Relaxed structures from a DFT study of RuOCp adsorbed on Ru(0001)

They can include metastable forms and reference structures, such as a clean host or a free molecule. Learned potentials proposed many of the starting structures, and made any amorphous part.

A slab (C5H5ORu65), relaxed in rev-vdW-DF2 with the first 32 atoms held:
76
Lattice="10.8425 0 0 -5.4212 9.3898 0 0 0 25" pbc="T T F"
Ru 0 1.565 6
Ru 2.711 1.565 6
Ru 5.421 1.565 6
Ru 8.132 1.565 6
Ru -1.355 3.912 6
Ru 1.355 3.912 6
Ru 4.066 3.912 6
Ru 6.777 3.912 6
Ru -2.711 6.26 6
Ru 0 6.26 6
Ru 2.711 6.26 6
Ru 5.421 6.26 6
Ru -4.066 8.607 6
Ru -1.355 8.607 6
Ru 1.355 8.607 6
Ru 4.066 8.607 6
Ru 1.355 0.783 8.138
Ru 4.066 0.783 8.138
Ru 6.777 0.783 8.138
Ru 9.487 0.783 8.138
Ru 0 3.13 8.138
Ru 2.711 3.13 8.138
Ru 5.421 3.13 8.138
Ru 8.132 3.13 8.138
Ru -1.355 5.477 8.138
Ru 1.355 5.477 8.138
Ru 4.066 5.477 8.138
Ru 6.777 5.477 8.138
Ru -2.711 7.825 8.138
Ru 0 7.825 8.138
Ru 2.711 7.825 8.138
Ru 5.421 7.825 8.138
Ru 8.14 1.544 10.237
Ru -2.719 6.268 10.226
Ru 0.027 6.26 10.248
Ru 0.006 1.574 10.284
Ru 2.713 1.564 10.268
Ru 5.429 1.561 10.27
Ru -1.347 3.907 10.267
Ru 1.353 3.904 10.28
Ru 4.068 3.91 10.272
Ru 6.777 3.916 10.29
Ru 5.439 6.243 10.289
Ru 2.727 6.254 10.278
Ru -4.05 8.601 10.288
Ru -1.363 8.601 10.276
Ru 1.361 8.608 10.264
Ru 4.068 8.604 10.27
Ru 1.363 0.772 12.335
Ru 4.059 0.773 12.329
Ru 6.782 0.79 12.32
Ru 9.497 0.769 12.321
Ru 8.076 3.043 12.347
Ru 2.7 3.123 12.334
Ru 5.402 3.126 12.344
Ru -1.287 5.505 12.32
Ru 1.364 5.489 12.331
Ru 4.09 5.47 12.34
Ru 0.033 7.838 12.315
Ru 2.706 7.819 12.332
Ru 5.387 7.846 12.329
Ru -0.042 3.169 12.386
Ru 6.736 5.425 12.449
Ru -2.71 7.889 12.392
O -2.651 6.152 13.683
Ru -2.01 4.309 14.425
H 8.178 1.572 15.317
H -0.056 2.312 15.368
C 8.565 2.518 15.686
C -0.897 2.914 15.703
C 7.79 3.582 16.254
C -0.822 4.229 16.281
H 6.708 3.594 16.363
H 0.084 4.813 16.418
C -2.153 4.632 16.617
H -2.438 5.599 17.024

A slab (C5H5ORu65), relaxed in rev-vdW-DF2 with the first 32 atoms held:
76
Lattice="10.8425 0 0 -5.4212 9.3898 0 0 0 25" pbc="T T F"
Ru 0 1.565 6
Ru 2.711 1.565 6
Ru 5.421 1.565 6
Ru 8.132 1.565 6
Ru -1.355 3.912 6
Ru 1.355 3.912 6
Ru 4.066 3.912 6
Ru 6.777 3.912 6
Ru -2.711 6.26 6
Ru 0 6.26 6
Ru 2.711 6.26 6
Ru 5.421 6.26 6
Ru -4.066 8.607 6
Ru -1.355 8.607 6
Ru 1.355 8.607 6
Ru 4.066 8.607 6
Ru 1.355 0.783 8.138
Ru 4.066 0.783 8.138
Ru 6.777 0.783 8.138
Ru 9.487 0.783 8.138
Ru 0 3.13 8.138
Ru 2.711 3.13 8.138
Ru 5.421 3.13 8.138
Ru 8.132 3.13 8.138
Ru -1.355 5.477 8.138
Ru 1.355 5.477 8.138
Ru 4.066 5.477 8.138
Ru 6.777 5.477 8.138
Ru -2.711 7.825 8.138
Ru 0 7.825 8.138
Ru 2.711 7.825 8.138
Ru 5.421 7.825 8.138
Ru -1.374 3.91 10.247
Ru 1.377 3.92 10.225
Ru -4.061 8.585 10.238
Ru 0.003 1.562 10.263
Ru 2.719 1.568 10.294
Ru 5.433 1.562 10.273
Ru 8.147 1.556 10.281
Ru 4.06 3.899 10.293
Ru 6.776 3.908 10.278
Ru -2.705 6.26 10.265
Ru 0.02 6.253 10.278
Ru 2.708 6.256 10.288
Ru 5.43 6.255 10.271
Ru -1.351 8.603 10.27
Ru 1.365 8.606 10.267
Ru 4.071 8.618 10.283
Ru 1.411 0.698 12.349
Ru 4.09 0.783 12.34
Ru 6.793 0.774 12.334
Ru 5.405 3.125 12.34
Ru 8.131 3.136 12.331
Ru -0.06 3.158 12.32
Ru -1.378 5.489 12.316
Ru 4.112 5.502 12.333
Ru 6.784 5.474 12.333
Ru -2.708 7.834 12.321
Ru 0.014 7.812 12.329
Ru 2.707 7.82 12.338
Ru 5.419 7.807 12.319
Ru 9.535 0.824 12.388
Ru 2.758 3.077 12.445
Ru 1.356 5.545 12.394
O 1.311 3.805 13.681
Ru 0.658 1.967 14.429
H -4.075 8.634 15.329
H 4.145 9.326 15.347
C 0.938 0.183 15.692
C 10.393 0.553 15.692
C 1.686 1.26 16.272
C -0.555 1.867 16.267
H 2.765 1.291 16.398
H 9.369 2.436 16.391
C 0.762 2.293 16.624
H 1.024 3.266 17.035

A slab (C5H5ORu65), relaxed in rev-vdW-DF2 with the first 32 atoms held:
76
Lattice="10.8425 0 0 -5.4212 9.3898 0 0 0 25" pbc="T T F"
Ru 0 1.565 6
Ru 2.711 1.565 6
Ru 5.421 1.565 6
Ru 8.132 1.565 6
Ru -1.355 3.912 6
Ru 1.355 3.912 6
Ru 4.066 3.912 6
Ru 6.777 3.912 6
Ru -2.711 6.26 6
Ru 0 6.26 6
Ru 2.711 6.26 6
Ru 5.421 6.26 6
Ru -4.066 8.607 6
Ru -1.355 8.607 6
Ru 1.355 8.607 6
Ru 4.066 8.607 6
Ru 1.355 0.783 8.138
Ru 4.066 0.783 8.138
Ru 6.777 0.783 8.138
Ru 9.487 0.783 8.138
Ru 0 3.13 8.138
Ru 2.711 3.13 8.138
Ru 5.421 3.13 8.138
Ru 8.132 3.13 8.138
Ru -1.355 5.477 8.138
Ru 1.355 5.477 8.138
Ru 4.066 5.477 8.138
Ru 6.777 5.477 8.138
Ru -2.711 7.825 8.138
Ru 0 7.825 8.138
Ru 2.711 7.825 8.138
Ru 5.421 7.825 8.138
Ru 0.02 1.578 10.252
Ru 2.723 1.556 10.264
Ru 5.427 1.576 10.258
Ru 8.133 1.56 10.275
Ru -1.355 3.906 10.275
Ru 1.368 3.915 10.28
Ru 4.07 3.917 10.276
Ru 6.785 3.907 10.27
Ru -2.706 6.254 10.265
Ru 0.013 6.255 10.275
Ru 2.718 6.258 10.27
Ru 5.43 6.254 10.266
Ru -4.062 8.608 10.263
Ru -1.339 8.605 10.272
Ru 1.366 8.605 10.253
Ru 4.064 8.592 10.274
Ru 1.374 0.786 12.326
Ru 4.083 0.785 12.327
Ru 2.727 3.124 12.332
Ru 5.407 3.131 12.33
Ru 0.025 3.159 12.334
Ru -1.366 5.476 12.332
Ru 1.359 5.47 12.333
Ru 4.065 5.512 12.331
Ru 6.796 5.457 12.332
Ru -2.712 7.821 12.324
Ru -0.032 7.793 12.33
Ru 5.442 7.821 12.333
Ru 9.648 0.73 12.358
Ru 6.708 0.776 12.42
Ru 8.137 3.198 12.375
Ru 2.721 7.864 12.421
O 1.986 9.063 13.941
Ru 8.346 1.428 14.316
H -0.186 3.171 15.11
H 8.163 4.183 15.448
C -1.043 2.637 15.521
C 8.482 3.177 15.71
H -0.195 0.611 16.011
C 9.804 1.296 16.025
C 7.687 2.183 16.368
C 8.498 1.025 16.539
H 6.637 2.277 16.633
H 8.162 0.069 16.934

A slab (C5H5ORu65), relaxed in rev-vdW-DF2 with the first 32 atoms held:
76
Lattice="10.8425 0 0 -5.4212 9.3898 0 0 0 25" pbc="T T F"
Ru 0 1.565 6
Ru 2.711 1.565 6
Ru 5.421 1.565 6
Ru 8.132 1.565 6
Ru -1.355 3.912 6
Ru 1.355 3.912 6
Ru 4.066 3.912 6
Ru 6.777 3.912 6
Ru -2.711 6.26 6
Ru 0 6.26 6
Ru 2.711 6.26 6
Ru 5.421 6.26 6
Ru -4.066 8.607 6
Ru -1.355 8.607 6
Ru 1.355 8.607 6
Ru 4.066 8.607 6
Ru 1.355 0.783 8.138
Ru 4.066 0.783 8.138
Ru 6.777 0.783 8.138
Ru 9.487 0.783 8.138
Ru 0 3.13 8.138
Ru 2.711 3.13 8.138
Ru 5.421 3.13 8.138
Ru 8.132 3.13 8.138
Ru -1.355 5.477 8.138
Ru 1.355 5.477 8.138
Ru 4.066 5.477 8.138
Ru 6.777 5.477 8.138
Ru -2.711 7.825 8.138
Ru 0 7.825 8.138
Ru 2.711 7.825 8.138
Ru 5.421 7.825 8.138
Ru 1.336 3.91 10.246
Ru 4.088 3.92 10.224
Ru -1.351 8.586 10.239
Ru 0.015 1.556 10.28
Ru 2.713 1.561 10.263
Ru 5.429 1.567 10.295
Ru 8.143 1.562 10.273
Ru -1.356 3.908 10.278
Ru 6.77 3.898 10.294
Ru -2.702 6.255 10.271
Ru 0.006 6.26 10.265
Ru 2.731 6.252 10.278
Ru 5.419 6.256 10.289
Ru -4.062 8.618 10.283
Ru 1.36 8.603 10.27
Ru 4.075 8.606 10.267
Ru 6.801 0.782 12.34
Ru 9.504 0.774 12.334
Ru -0.001 3.137 12.331
Ru 8.116 3.124 12.34
Ru 2.651 3.16 12.317
Ru -1.348 5.474 12.333
Ru 1.333 5.488 12.316
Ru 6.822 5.502 12.333
Ru -2.713 7.806 12.319
Ru 0.003 7.834 12.322
Ru 2.725 7.812 12.329
Ru 5.418 7.82 12.339
Ru 4.123 0.696 12.351
Ru 1.401 0.824 12.388
Ru 5.468 3.076 12.444
Ru 4.067 5.541 12.394
O 4.021 3.793 13.685
Ru 3.328 1.957 14.422
H -1.614 8.57 15.3
H 1.249 0.083 15.356
C 3.481 0.148 15.673
C 2.127 0.63 15.692
C 4.321 1.155 16.25
C 2.136 1.942 16.28
H 5.401 1.097 16.361
H 1.269 2.583 16.418
C 3.489 2.259 16.617
H 3.835 3.204 17.031

A slab (C5H5ORu65), relaxed in rev-vdW-DF2 with the first 32 atoms held:
76
Lattice="10.8425 0 0 -5.4212 9.3898 0 0 0 25" pbc="T T F"
Ru 0 1.565 6
Ru 2.711 1.565 6
Ru 5.421 1.565 6
Ru 8.132 1.565 6
Ru -1.355 3.912 6
Ru 1.355 3.912 6
Ru 4.066 3.912 6
Ru 6.777 3.912 6
Ru -2.711 6.26 6
Ru 0 6.26 6
Ru 2.711 6.26 6
Ru 5.421 6.26 6
Ru -4.066 8.607 6
Ru -1.355 8.607 6
Ru 1.355 8.607 6
Ru 4.066 8.607 6
Ru 1.355 0.783 8.138
Ru 4.066 0.783 8.138
Ru 6.777 0.783 8.138
Ru 9.487 0.783 8.138
Ru 0 3.13 8.138
Ru 2.711 3.13 8.138
Ru 5.421 3.13 8.138
Ru 8.132 3.13 8.138
Ru -1.355 5.477 8.138
Ru 1.355 5.477 8.138
Ru 4.066 5.477 8.138
Ru 6.777 5.477 8.138
Ru -2.711 7.825 8.138
Ru 0 7.825 8.138
Ru 2.711 7.825 8.138
Ru 5.421 7.825 8.138
Ru 0.022 1.572 10.238
Ru 5.415 1.582 10.247
Ru 1.359 8.585 10.226
Ru 2.713 1.56 10.265
Ru 8.136 1.563 10.264
Ru -1.362 3.903 10.283
Ru 1.364 3.907 10.271
Ru 4.07 3.915 10.278
Ru 6.792 3.903 10.281
Ru -2.705 6.253 10.267
Ru 0.002 6.264 10.288
Ru 2.72 6.272 10.292
Ru 5.429 6.252 10.273
Ru -4.06 8.605 10.27
Ru -1.339 8.593 10.278
Ru 4.068 8.598 10.294
Ru 1.349 0.775 12.321
Ru 4.045 0.796 12.316
Ru 6.723 0.822 12.323
Ru 9.587 0.777 12.348
Ru 0.014 3.141 12.319
Ru 2.717 3.125 12.333
Ru 5.416 3.127 12.332
Ru 1.357 5.425 12.332
Ru -1.353 5.484 12.338
Ru 4.062 5.493 12.34
Ru 6.792 5.468 12.334
Ru -2.693 7.819 12.329
Ru 5.433 7.803 12.34
Ru 8.12 3.066 12.387
Ru -0.059 7.789 12.394
Ru 2.78 7.81 12.445
O 1.422 8.696 13.68
Ru 8.121 0.773 14.433
H -0.01 1.506 15.33
H -1.901 3.448 15.366
C 9.815 1.398 15.695
C 8.811 2.424 15.705
C 9.246 0.212 16.268
C 7.616 1.866 16.279
H 6.671 2.385 16.409
H 4.329 8.646 16.385
C 7.894 0.506 16.626
H 1.755 9.187 17.034
